Relaxed structures from a DFT study of these cases:
- Pd (Fm-3m)
- pseudomorphic Pd on Ta(110)

They can include metastable forms and reference structures, such as a clean host or a free molecule. Learned potentials proposed many of the starting structures, and made any amorphous part.

Whole layers (PdTa8), relaxed in r2SCAN+rVV10 with the first 2 atoms held:
9
Lattice="2.8529 0 0 1.9019 2.6897 0 0 0 38.3" pbc="T T F"
Ta 0 0 2
Ta 0.951 1.345 4.329
Ta 1.904 2.689 6.643
Ta 0.953 1.343 8.976
Ta 1.904 2.688 11.306
Ta 0.957 1.341 13.639
Ta 1.919 2.678 15.963
Ta 0.975 1.328 18.269
Pd 2.192 2.485 20.323

Whole layers (PdTa8), relaxed in r2SCAN+rVV10 with the first 2 atoms held:
9
Lattice="2.8529 0 0 1.9019 2.6897 0 0 0 38.3" pbc="T T F"
Ta 0 0 2
Ta 0.951 1.345 4.329
Ta 2.85 0.002 6.642
Ta 3.799 1.348 8.976
Ta 2.846 0.005 11.306
Ta 3.792 1.353 13.638
Ta 2.828 0.017 15.962
Ta 3.77 1.368 18.269
Pd 2.547 0.216 20.323

Whole layers (PdTa8), relaxed in PBEsol with the first 2 atoms held:
9
Lattice="2.8418 0 0 1.8946 2.6793 0 0 0 38.1522" pbc="T T F"
Ta 0 0 1.992
Ta 0.947 1.34 4.313
Ta 1.895 2.679 6.616
Ta 0.948 1.339 8.936
Ta 0.001 0 11.255
Ta 0.951 1.338 13.578
Ta 1.907 2.671 15.89
Ta 0.962 1.33 18.193
Pd 2.203 2.462 20.239

Whole layers (PdTa8), relaxed in rev-vdW-DF2 with the first 2 atoms held:
9
Lattice="2.8583 0 0 1.9055 2.6948 0 0 0 38.3732" pbc="T T F"
Ta 0 0 2.004
Ta 0.953 1.347 4.338
Ta 0.001 0 6.654
Ta 0.953 1.347 8.987
Ta 2.858 0.001 11.32
Ta 0.954 1.347 13.656
Ta 1.914 2.689 15.982
Ta 0.963 1.34 18.297
Pd 2.222 2.471 20.365

Whole layers (PdTa8), relaxed in RPBE with the first 2 atoms held:
9
Lattice="2.8918 0 0 1.9279 2.7264 0 0 0 38.8232" pbc="T T F"
Ta 0 0 2.027
Ta 0.964 1.363 4.388
Ta 1.928 2.726 6.734
Ta 0.964 1.363 9.099
Ta 2.891 0.001 11.462
Ta 0.965 1.362 13.827
Ta 1.936 2.72 16.185
Ta 0.978 1.353 18.52
Pd 2.224 2.517 20.613

Whole layers (Pd2Ta8), relaxed in r2SCAN+rVV10 with the first 2 atoms held:
10
Lattice="2.8529 0 0 1.9019 2.6897 0 0 0 38.3" pbc="T T F"
Ta 0 0 2
Ta 0.951 1.345 4.329
Ta 2.851 0.001 6.643
Ta 3.803 1.345 8.976
Ta 1.903 2.689 11.307
Ta 0.953 1.344 13.64
Ta 2.844 0.007 15.965
Ta 3.772 1.368 18.245
Pd 2.683 0.12 20.313
Pd 1.18 1.183 22.436

Whole layers (Pd2Ta8), relaxed in r2SCAN+rVV10 with the first 2 atoms held:
10
Lattice="2.8529 0 0 1.9019 2.6897 0 0 0 38.3" pbc="T T F"
Ta 0 0 2
Ta 0.951 1.345 4.329
Ta 4.754 2.689 6.643
Ta 3.799 1.346 8.976
Ta 2.843 0.003 11.307
Ta 3.789 1.349 13.64
Ta 4.747 2.687 15.966
Ta 0.962 1.327 18.245
Pd 2.04 2.582 20.313
Pd 3.543 1.518 22.437

Whole layers (Pd2Ta8), relaxed in PBEsol with the first 2 atoms held:
10
Lattice="2.8418 0 0 1.8946 2.6793 0 0 0 38.1522" pbc="T T F"
Ta 0 0 1.992
Ta 0.947 1.34 4.313
Ta 1.895 2.679 6.616
Ta 0.951 1.337 8.936
Ta 1.902 2.674 11.256
Ta 0.957 1.333 13.58
Ta 1.896 2.678 15.893
Ta 3.773 1.351 18.17
Pd 2.684 0.112 20.237
Pd 1.182 1.173 22.34

Whole layers (Pd2Ta8), relaxed in rev-vdW-DF2 with the first 2 atoms held:
10
Lattice="2.8583 0 0 1.9055 2.6948 0 0 0 38.3732" pbc="T T F"
Ta 0 0 2.004
Ta 0.953 1.347 4.338
Ta 2.857 0.001 6.655
Ta 3.81 1.348 8.988
Ta 1.906 2.694 11.321
Ta 0.952 1.347 13.659
Ta 2.846 0.008 15.985
Ta 3.776 1.371 18.275
Pd 2.654 0.143 20.36
Pd 1.145 1.211 22.502

Whole layers (Pd2Ta8), relaxed in RPBE with the first 2 atoms held:
10
Lattice="2.8918 0 0 1.9279 2.7264 0 0 0 38.8232" pbc="T T F"
Ta 0 0 2.027
Ta 0.964 1.363 4.388
Ta 2.891 0.001 6.733
Ta 3.855 1.363 9.096
Ta 1.93 2.725 11.46
Ta 0.967 1.361 13.824
Ta 2.884 0.006 16.181
Ta 3.823 1.387 18.492
Pd 2.692 0.141 20.6
Pd 1.173 1.216 22.797

Whole layers (Pd3Ta8, net moment 0.6 μB), relaxed in r2SCAN+rVV10 with the first 2 atoms held:
11
Lattice="2.8529 0 0 1.9019 2.6897 0 0 0 38.3" pbc="T T F"
Ta 0 0 2
Ta 0.951 1.345 4.329
Ta 2.851 0.001 6.643
Ta 3.803 1.346 8.975
Ta 0 0 11.305
Ta 3.803 1.345 13.638
Ta 2.838 0.011 15.971
Ta 3.761 1.375 18.26
Pd 2.63 0.158 20.333
Pd 1.172 1.188 22.457
Pd 2.406 2.333 24.497

Whole layers (Pd3Ta8, net moment 0.5 μB), relaxed in r2SCAN+rVV10 with the first 2 atoms held:
11
Lattice="2.8529 0 0 1.9019 2.6897 0 0 0 38.3" pbc="T T F"
Ta 0 0 2
Ta 0.951 1.345 4.329
Ta 2.849 0.003 6.643
Ta 3.797 1.35 8.975
Ta 2.845 0.007 11.306
Ta 3.793 1.354 13.64
Ta 2.822 0.024 15.972
Ta 3.737 1.394 18.262
Pd 2.568 0.204 20.332
Pd 1.113 1.232 22.453
Pd 2.753 0.071 24.489

Whole layers (Pd3Ta8), relaxed in PBEsol with the first 2 atoms held:
11
Lattice="2.8418 0 0 1.8946 2.6793 0 0 0 38.1522" pbc="T T F"
Ta 0 0 1.992
Ta 0.947 1.34 4.313
Ta 2.839 0.002 6.616
Ta 3.784 1.343 8.936
Ta 2.835 0.004 11.254
Ta 3.78 1.346 13.576
Ta 2.816 0.018 15.899
Ta 3.731 1.38 18.185
Pd 2.561 0.197 20.257
Pd 1.096 1.232 22.365
Pd 2.329 2.371 24.4

Whole layers (Pd3Ta8), relaxed in rev-vdW-DF2 with the first 2 atoms held:
11
Lattice="2.8583 0 0 1.9055 2.6948 0 0 0 38.3732" pbc="T T F"
Ta 0 0 2.004
Ta 0.953 1.347 4.338
Ta 2.857 0.001 6.654
Ta 3.809 1.349 8.987
Ta 2.858 0 11.319
Ta 3.81 1.349 13.654
Ta 2.842 0.012 15.99
Ta 3.764 1.381 18.289
Pd 2.589 0.19 20.377
Pd 1.122 1.227 22.52
Pd 2.407 2.34 24.598

Whole layers (Pd3Ta8), relaxed in RPBE with the first 2 atoms held:
11
Lattice="2.8918 0 0 1.9279 2.7264 0 0 0 38.8232" pbc="T T F"
Ta 0 0 2.027
Ta 0.964 1.363 4.388
Ta 2.891 0.001 6.734
Ta 0.964 1.363 9.095
Ta 1.93 2.725 11.458
Ta 0.966 1.362 13.822
Ta 2.881 0.008 16.187
Ta 3.816 1.392 18.506
Pd 2.65 0.172 20.617
Pd 1.172 1.215 22.817
Pd 2.444 2.362 24.94

Whole layers (PdTa8), relaxed in r2SCAN+rVV10 with the first 2 atoms held:
9
Lattice="2.8529 0 0 1.9019 2.6897 0 0 0 38.3" pbc="T T F"
Ta 0 0 2
Ta 0.951 1.345 4.329
Ta 1.903 2.689 6.643
Ta 0.954 1.343 8.978
Ta 1.907 2.686 11.31
Ta 0.958 1.34 13.644
Ta 1.91 2.683 15.917
Pd 0.971 1.33 18.095
Ta 1.917 2.679 20.231

Whole layers (PdTa8), relaxed in PBEsol with the first 2 atoms held:
9
Lattice="2.8418 0 0 1.8946 2.6793 0 0 0 38.1522" pbc="T T F"
Ta 0 0 1.992
Ta 0.947 1.34 4.313
Ta 2.842 0 6.616
Ta 3.789 1.34 8.939
Ta 2.841 0.001 11.258
Ta 3.788 1.341 13.581
Ta 2.841 0.001 15.85
Pd 0.948 1.34 18.024
Ta 2.841 0.001 20.154

Whole layers (PdTa8), relaxed in rev-vdW-DF2 with the first 2 atoms held:
9
Lattice="2.8583 0 0 1.9055 2.6948 0 0 0 38.3732" pbc="T T F"
Ta 0 0 2.004
Ta 0.953 1.347 4.338
Ta 1.907 2.694 6.654
Ta 0.956 1.345 8.99
Ta 1.909 2.692 11.323
Ta 0.956 1.345 13.66
Ta 1.908 2.693 15.94
Pd 3.786 1.365 18.134
Ta 1.943 2.668 20.287

Whole layers (PdTa8), relaxed in RPBE with the first 2 atoms held:
9
Lattice="2.8918 0 0 1.9279 2.7264 0 0 0 38.8232" pbc="T T F"
Ta 0 0 2.027
Ta 0.964 1.363 4.388
Ta 2.891 0.001 6.733
Ta 3.854 1.364 9.099
Ta 2.889 0.002 11.463
Ta 3.851 1.366 13.828
Ta 2.888 0.003 16.129
Pd 3.849 1.368 18.357
Ta 2.891 0.001 20.532
